Relaxed crystal structures

Sr2Ti3O8 (Cmm2), relaxed in r2SCAN:
{"group": "Cmm2", "cell": {"a": 19.95, "b": 3.91, "c": 3.948}, "sites": [["Sr", "4d", 0.4013, 0, 0.508], ["Ti", "2a", 0, 0, 0.0083], ["Ti", "4d", 0.1937, 0, 0.0249], ["O", "2a", 0, 0, 0.476], ["O", "2b", 0, 0.5, 0.9781], ["O", "4d", 0.0977, 0, 0.9732], ["O", "4d", 0.1852, 0, 0.471], ["O", "4d", 0.2958, 0, 0.9809]]}

Sr2Ti5O12 (Amm2), relaxed in r2SCAN:
{"group": "Amm2", "cell": {"a": 3.853, "b": 29.317, "c": 3.922}, "sites": [["Sr", "4e", 0.5, 0.0669, 0.505], ["Ti", "2a", 0, 0, 0.004], ["Ti", "4d", 0, 0.1335, 0.0238], ["Ti", "4e", 0.5, 0.2114, -0.0745], ["O", "2a", 0, 0, 0.478], ["O", "2b", 0.5, 0, 0.9768], ["O", "4d", 0, 0.0669, 0.9755], ["O", "4d", 0, 0.1267, 0.4715], ["O", "4e", 0.5, 0.1422, 0.9672], ["O", "4d", 0, 0.2004, 0.9572], ["O", "4e", 0.5, 0.2229, 0.4523]]}

SrTi2O5 (C2), relaxed in r2SCAN:
{"group": "C2", "cell": {"a": 5.513, "b": 5.52, "c": 12.565, "beta": 101.7}, "sites": [["Sr", "4c", 0.0674, 0.504, 0.159], ["Ti", "2a", 0, 0.0046, 0], ["Ti", "4c", 0.1285, 0.0126, 0.3175], ["Ti", "2b", 0, 0.7052, 0.5], ["O", "4c", 0.2512, 0.241, 0.0032], ["O", "4c", 0.0771, 0.9885, 0.159], ["O", "4c", 0.8965, 0.2388, 0.3008], ["O", "4c", 0.4153, 0.2366, 0.3375], ["O", "4c", 0.2372, 0.9858, 0.4762]]}
